Relaxed crystal structures

In2Sb (P-3m1), relaxed in PBEsol:
{"group": "P-3m1", "cell": {"a": 4.341, "c": 5.166}, "sites": [["Sb", "1a", 0, 0, 0], ["In", "2d", "1/3", "2/3", 0.3165]]}

Li2Sn4Sb3 (R-3m), relaxed in PBEsol:
{"group": "R-3m", "cell": {"a": 4.468, "c": 39.026}, "sites": [["Sb", "3a", 0, 0, 0], ["Li", "6c", 0, 0, 0.0731], ["Sn", "6c", 0, 0, 0.145], ["Sn", "6c", 0, 0, 0.2896], ["Sb", "6c", 0, 0, 0.4332]]}

Li2Ge4Sb3 (R-3m), relaxed in PBEsol:
{"group": "R-3m", "cell": {"a": 4.208, "c": 36.583}, "sites": [["Sb", "3a", 0, 0, 0], ["Li", "6c", 0, 0, 0.0736], ["Ge", "6c", 0, 0, 0.1473], ["Ge", "6c", 0, 0, 0.289], ["Sb", "6c", 0, 0, 0.4383]]}
